Relaxed structures: P-3m1 SnS2(0001) on Pbam Bi2Al4O9(010)

11 cells of SnS2(0001) on 3 of Bi2Al4O9(010), with [14-50] along [101]; the film is strained by +3.9% and −1.4% in the plane and −0.8% along its normal. The learned potential PET-MAD placed the film on the substrate, for up to three pairs of terminations. DFT then relaxed up to 6 Å on each side of the interface, with the rest of the substrate held and the rest of the film rigid, and the same atoms of each slab alone.

The interface (60 Al, 30 Bi, 135 O, 88 S and 44 Sn atoms), relaxed in r2SCAN+rVV10:
357
Lattice="5.6766 7.6954 0 -11.3532 7.6954 0 0 0 60.48" pbc="T T F"
Bi -0.104 1.95 7.713
Bi -5.781 9.645 7.713
Bi -0.104 9.645 7.713
O -4.005 2.85 7.959
O 1.671 2.85 7.959
O -4.005 10.545 7.959
O -1.239 3.17 8.886
O -6.915 10.865 8.886
O -1.239 10.865 8.886
Al -2.858 2.616 9.244
Al -8.535 10.312 9.244
Al -2.858 10.312 9.244
O 0.07 0.734 9.47
O -5.607 8.429 9.47
O 0.07 8.429 9.47
O -8.466 8.524 9.532
O -2.789 8.524 9.532
O 2.887 8.524 9.532
Al -9.864 7.62 10.398
Al -7.089 7.638 10.407
Al -4.187 7.62 10.398
Al -1.412 7.638 10.407
Al 1.49 7.62 10.398
Al 4.265 7.638 10.407
O -3.326 3.442 10.715
O 2.351 3.442 10.715
O -3.326 11.138 10.715
O -8.489 6.432 10.776
O -2.812 6.432 10.776
O 2.864 6.432 10.776
O -5.65 6.534 10.859
O 0.027 6.534 10.859
O -5.65 14.229 10.859
Bi 0.128 2.687 11.601
Al -2.91 4.877 11.616
Al 2.767 4.877 11.616
Bi -5.549 10.382 11.601
Bi 0.128 10.382 11.601
Al -2.91 12.573 11.616
O -7.085 8.629 11.944
O -1.408 8.629 11.944
O 4.269 8.629 11.944
O -9.907 8.617 11.953
O -4.23 8.617 11.953
O 1.446 8.617 11.953
O -1.446 4.781 12.642
O -7.122 12.477 12.642
O -1.446 12.477 12.642
O -4.291 4.856 12.734
O 1.386 4.856 12.734
O -4.29 12.552 12.734
Bi -5.738 6.415 13.001
Bi -0.061 6.415 13.001
Al -8.485 8.847 13.028
Al -2.809 8.847 13.028
Al 2.868 8.847 13.028
Bi -5.738 14.111 13.001
O -2.846 2.782 13.654
O -8.523 10.477 13.654
O -2.846 10.477 13.654
O 0 2.746 13.789
O -5.677 10.442 13.789
O 0 10.442 13.789
Al -4.199 3.848 14.343
Al -1.477 3.848 14.343
Al 1.477 3.848 14.343
O -8.515 7.695 14.343
O -2.838 7.695 14.343
O 2.838 7.695 14.343
Al -7.154 11.543 14.343
Al -4.199 11.543 14.343
Al -1.477 11.543 14.343
O -5.677 4.949 14.897
O 0 4.949 14.897
O -5.677 12.645 14.897
O -2.838 4.905 15.049
O 2.838 4.905 15.049
O -2.838 12.601 15.049
Bi 0 1.285 15.68
Al -8.515 6.551 15.656
Al -2.838 6.551 15.656
Al 2.838 6.551 15.656
Bi -5.677 8.98 15.68
Bi 0 8.98 15.68
O -1.421 2.874 16.013
O 1.421 2.874 16.013
O -7.098 10.569 16.013
O -4.256 10.569 16.013
O -1.421 10.569 16.013
O 1.421 10.569 16.013
O -7.098 6.722 16.724
O -4.256 6.722 16.724
O -1.421 6.722 16.724
O 1.421 6.722 16.724
O 4.256 6.722 16.724
O -4.256 14.417 16.724
Al -2.838 2.703 17.081
Bi -5.677 5.132 17.057
Bi 0 5.132 17.057
Al -8.515 10.398 17.081
Al -2.838 10.398 17.081
Bi -5.677 12.828 17.057
O -8.515 8.753 17.688
O -2.838 8.753 17.688
O 2.838 8.753 17.688
O 0 1.102 17.84
O -5.677 8.797 17.84
O 0 8.797 17.84
O -2.838 3.848 18.394
O 2.838 3.848 18.394
Al -9.876 7.695 18.394
Al -7.154 7.695 18.394
Al -4.199 7.695 18.394
Al -1.477 7.695 18.394
Al 1.477 7.695 18.394
Al 4.199 7.695 18.394
O -2.838 11.543 18.394
O -5.677 6.594 18.948
O 0 6.594 18.948
O -5.677 14.289 18.948
O -8.515 6.638 19.1
O -2.838 6.638 19.1
O 2.838 6.638 19.1
Bi 0 2.563 19.731
Al -2.838 4.992 19.707
Al 2.838 4.992 19.707
Bi -5.677 10.259 19.731
Bi 0 10.259 19.731
Al -2.838 12.688 19.707
O -1.421 0.974 20.064
O -9.932 8.669 20.064
O -7.098 8.669 20.064
O -4.256 8.669 20.064
O -1.421 8.669 20.064
O 1.421 8.669 20.064
O -7.098 4.821 20.775
O -4.256 4.821 20.775
O -1.421 4.821 20.775
O 1.421 4.821 20.775
O -7.098 12.517 20.775
O -4.256 12.517 20.775
Bi -5.677 6.411 21.107
Bi 0 6.411 21.107
Al -8.515 8.84 21.132
Al -2.838 8.84 21.132
Al 2.838 8.84 21.132
Bi -5.677 14.106 21.107
O -2.838 2.79 21.739
O -8.515 10.486 21.739
O -2.838 10.486 21.739
O 0 2.746 21.89
O -5.677 10.442 21.89
O 0 10.442 21.89
Al -4.199 3.848 22.445
Al -1.477 3.848 22.445
Al 1.477 3.848 22.445
O -8.515 7.695 22.445
O -2.838 7.695 22.445
O 2.838 7.695 22.445
Al -7.154 11.543 22.445
Al -4.199 11.543 22.445
Al -1.477 11.543 22.445
O -5.696 4.944 23.042
O -0.02 4.944 23.044
O -5.695 12.641 23.041
O -2.837 4.912 23.135
O 2.84 4.91 23.135
O -2.836 12.606 23.137
Bi 0.051 1.285 23.805
Al -8.547 6.544 23.759
Al -2.869 6.545 23.758
Al 2.808 6.542 23.762
Bi -5.614 8.984 23.8
Bi 0.056 8.977 23.795
O -1.397 2.836 24.069
O -4.234 2.901 24.142
O 1.441 2.908 24.149
O -7.069 10.532 24.062
O -1.395 10.517 24.052
O -4.229 10.614 24.157
O 1.403 6.741 24.849
O -9.948 6.757 24.848
O -7.123 6.777 24.827
O -4.269 6.78 24.835
O -1.454 6.768 24.84
O 4.224 6.772 24.843
Al -2.783 2.814 25.182
Bi -5.794 5.03 25.207
Bi -0.136 5.018 25.203
Al -8.45 10.519 25.176
Al -2.761 10.518 25.18
Bi -5.807 12.709 25.206
O -0.024 8.849 25.945
O -5.702 8.875 25.946
O -0.03 1.162 25.953
O 2.809 8.946 26.019
O -8.548 8.959 26.012
O -2.86 8.962 26.026
O -2.428 4.253 26.097
O -8.058 11.948 26.092
O -2.314 11.947 26.085
Al -9.941 7.745 26.388
Al 1.414 7.731 26.383
Al -7.171 7.775 26.377
Al -4.262 7.753 26.379
Al -1.494 7.763 26.397
Al 4.184 7.76 26.403
O -5.757 6.909 27.239
O -8.561 6.867 27.266
O -2.895 6.869 27.277
O -0.073 6.908 27.28
O 2.787 6.859 27.28
O -5.743 14.611 27.295
Al -2.844 5.077 27.587
Al 2.858 5.069 27.579
Al -2.796 12.771 27.555
O -4.417 12.185 27.874
O 1.252 4.509 27.991
O -4.447 4.562 28.055
O -1.652 4.795 28.82
O -7.316 12.508 28.834
O -1.672 12.559 28.869
Bi 0.083 5.766 29.086
Bi -5.61 5.859 29.095
Bi -5.535 13.413 29.056
S -8.09 7.712 32.239
S -4.465 8.4 32.238
S -7.041 11.23 32.243
S -3.451 11.923 32.246
S -2.926 2.111 32.282
S 0.69 2.834 32.252
S -5.5 4.878 32.295
S -1.896 5.628 32.264
S 1.745 6.342 32.291
S -0.841 9.108 32.262
S -6.043 14.744 32.302
Sn -1.375 3.525 33.703
Sn 2.246 4.226 33.7
Sn -7.582 5.62 33.704
Sn -3.956 6.317 33.723
Sn -0.349 7.018 33.723
Sn -10.145 8.432 33.715
Sn -6.532 9.122 33.672
Sn -2.92 9.815 33.682
Sn 0.698 10.498 33.744
Sn -5.503 12.613 33.721
Sn 3.27 7.735 33.77
S -6.028 7.027 35.141
S -8.585 9.821 35.143
S -4.982 10.505 35.139
S -0.842 1.45 35.184
S -3.43 4.229 35.174
S 0.178 4.919 35.156
S 3.791 5.607 35.178
S -2.415 7.729 35.157
S 1.193 8.414 35.198
S -1.392 11.216 35.152
S -3.95 14.022 35.159
S -2.912 2.132 38.162
S 0.701 2.832 38.162
S -5.492 4.931 38.162
S -1.88 5.63 38.162
S 1.733 6.33 38.162
S -8.072 7.729 38.162
S -4.46 8.428 38.162
S -0.848 9.128 38.162
S -7.04 11.227 38.162
S -3.428 11.926 38.162
S -6.008 14.725 38.162
Sn -1.367 3.53 39.613
Sn 2.245 4.229 39.613
Sn -7.56 5.628 39.613
Sn -3.947 6.328 39.613
Sn -0.335 7.028 39.613
Sn 3.277 7.727 39.613
Sn -10.14 8.427 39.613
Sn -6.528 9.126 39.613
Sn -2.915 9.826 39.613
Sn 0.697 10.525 39.613
Sn -5.496 12.624 39.613
S -0.855 1.431 41.06
S -3.436 4.229 41.06
S 0.177 4.929 41.06
S 3.789 5.629 41.06
S -6.016 7.028 41.06
S -2.403 7.727 41.06
S 1.209 8.427 41.06
S -8.596 9.826 41.06
S -4.984 10.526 41.06
S -1.371 11.225 41.06
S -3.951 14.024 41.06
S -2.912 2.132 44.042
S 0.701 2.832 44.042
S -5.492 4.931 44.042
S -1.88 5.63 44.042
S 1.733 6.33 44.042
S -8.072 7.729 44.042
S -4.46 8.428 44.042
S -0.848 9.128 44.042
S -7.04 11.227 44.042
S -3.428 11.926 44.042
S -6.008 14.725 44.042
Sn -1.367 3.53 45.493
Sn 2.245 4.229 45.493
Sn -7.56 5.628 45.493
Sn -3.947 6.328 45.493
Sn -0.335 7.028 45.493
Sn 3.277 7.727 45.493
Sn -10.14 8.427 45.493
Sn -6.528 9.126 45.493
Sn -2.915 9.826 45.493
Sn 0.697 10.525 45.493
Sn -5.496 12.624 45.493
S -0.855 1.431 46.94
S -3.436 4.229 46.94
S 0.177 4.929 46.94
S 3.789 5.629 46.94
S -6.016 7.028 46.94
S -2.403 7.727 46.94
S 1.209 8.427 46.94
S -8.596 9.826 46.94
S -4.984 10.526 46.94
S -1.371 11.225 46.94
S -3.951 14.024 46.94
S -2.891 2.156 49.917
S 0.721 2.855 49.917
S -5.471 4.954 49.917
S -1.859 5.654 49.917
S 1.754 6.353 49.917
S -8.052 7.752 49.917
S -4.439 8.452 49.917
S -0.827 9.152 49.917
S -7.019 11.25 49.917
S -3.407 11.95 49.917
S -5.987 14.748 49.917
Sn -1.345 3.555 51.366
Sn 2.268 4.254 51.366
Sn -7.538 5.654 51.366
Sn -3.925 6.353 51.366
Sn -0.313 7.053 51.366
Sn 3.3 7.752 51.366
Sn -10.118 8.452 51.366
Sn -6.506 9.152 51.366
Sn -2.893 9.851 51.366
Sn 0.719 10.551 51.366
Sn -5.473 12.649 51.366
S -0.829 1.458 52.813
S -3.41 4.256 52.813
S 0.203 4.955 52.813
S 3.815 5.655 52.813
S -5.99 7.054 52.813
S -2.378 7.754 52.813
S 1.235 8.453 52.813
S -8.57 9.853 52.813
S -4.958 10.552 52.813
S -1.346 11.252 52.813
S -3.926 14.05 52.813

The strained slab of P-3m1 SnS2(0001) alone (88 S and 44 Sn atoms), relaxed in r2SCAN+rVV10:
132
Lattice="5.6766 7.6954 0 -11.3532 7.6954 0 0 0 33.6" pbc="T T F"
S -2.916 2.135 6.542
S 0.697 2.835 6.542
S -5.496 4.934 6.542
S -1.884 5.633 6.542
S 1.729 6.333 6.542
S -8.076 7.732 6.542
S -4.464 8.432 6.542
S -0.851 9.131 6.542
S -7.044 11.23 6.542
S -3.432 11.93 6.542
S -6.012 14.728 6.542
Sn -1.367 3.537 7.989
Sn 2.245 4.237 7.989
Sn -7.56 5.636 7.989
Sn -3.947 6.335 7.989
Sn -0.335 7.035 7.989
Sn 3.278 7.734 7.989
Sn -10.14 8.434 7.989
Sn -6.528 9.134 7.989
Sn -2.915 9.833 7.989
Sn 0.697 10.533 7.989
Sn -5.495 12.632 7.989
S -0.853 1.437 9.438
S -3.434 4.236 9.438
S 0.179 4.935 9.438
S 3.791 5.635 9.438
S -6.014 7.034 9.438
S -2.401 7.734 9.438
S 1.211 8.433 9.438
S -8.594 9.832 9.438
S -4.982 10.532 9.438
S -1.369 11.232 9.438
S -3.95 14.03 9.438
S -2.893 2.158 12.408
S 0.719 2.858 12.408
S -5.474 4.957 12.408
S -1.861 5.656 12.408
S 1.751 6.356 12.408
S -8.054 7.755 12.408
S -4.442 8.454 12.408
S -0.829 9.154 12.408
S -7.022 11.253 12.408
S -3.409 11.953 12.408
S -5.99 14.751 12.408
Sn -1.349 3.556 13.858
Sn 2.264 4.255 13.858
Sn -7.541 5.654 13.858
Sn -3.929 6.354 13.858
Sn -0.317 7.054 13.858
Sn 3.296 7.753 13.858
Sn -10.122 8.453 13.858
Sn -6.509 9.152 13.858
Sn -2.897 9.852 13.858
Sn 0.716 10.552 13.858
Sn -5.477 12.65 13.858
S -0.837 1.457 15.306
S -3.417 4.255 15.306
S 0.195 4.955 15.306
S 3.808 5.655 15.306
S -5.997 7.054 15.306
S -2.385 7.753 15.306
S 1.228 8.453 15.306
S -8.578 9.852 15.306
S -4.965 10.552 15.306
S -1.353 11.251 15.306
S -3.933 14.05 15.306
S -2.893 2.158 18.288
S 0.719 2.858 18.288
S -5.474 4.957 18.288
S -1.861 5.656 18.288
S 1.751 6.356 18.288
S -8.054 7.755 18.288
S -4.442 8.454 18.288
S -0.829 9.154 18.288
S -7.022 11.253 18.288
S -3.409 11.953 18.288
S -5.99 14.751 18.288
Sn -1.349 3.556 19.738
Sn 2.264 4.255 19.738
Sn -7.541 5.654 19.738
Sn -3.929 6.354 19.738
Sn -0.317 7.054 19.738
Sn 3.296 7.753 19.738
Sn -10.122 8.453 19.738
Sn -6.509 9.152 19.738
Sn -2.897 9.852 19.738
Sn 0.716 10.552 19.738
Sn -5.477 12.65 19.738
S -0.837 1.457 21.185
S -3.417 4.255 21.185
S 0.195 4.955 21.185
S 3.808 5.655 21.185
S -5.997 7.054 21.185
S -2.385 7.753 21.185
S 1.228 8.453 21.185
S -8.578 9.852 21.185
S -4.965 10.552 21.185
S -1.353 11.251 21.185
S -3.933 14.05 21.185
S -2.872 2.182 24.162
S 0.74 2.881 24.162
S -5.453 4.98 24.162
S -1.84 5.68 24.162
S 1.772 6.379 24.162
S -8.033 7.779 24.162
S -4.421 8.478 24.162
S -0.808 9.178 24.162
S -7.001 11.276 24.162
S -3.389 11.976 24.162
S -5.969 14.774 24.162
Sn -1.326 3.581 25.611
Sn 2.286 4.28 25.611
Sn -7.519 5.68 25.611
Sn -3.907 6.379 25.611
Sn -0.294 7.079 25.611
Sn 3.318 7.778 25.611
Sn -10.099 8.478 25.611
Sn -6.487 9.178 25.611
Sn -2.875 9.877 25.611
Sn 0.738 10.577 25.611
Sn -5.455 12.675 25.611
S -0.811 1.484 27.058
S -3.391 4.282 27.058
S 0.221 4.982 27.058
S 3.834 5.681 27.058
S -5.971 7.08 27.058
S -2.359 7.78 27.058
S 1.253 8.48 27.058
S -8.552 9.879 27.058
S -4.939 10.578 27.058
S -1.327 11.278 27.058
S -3.907 14.076 27.058
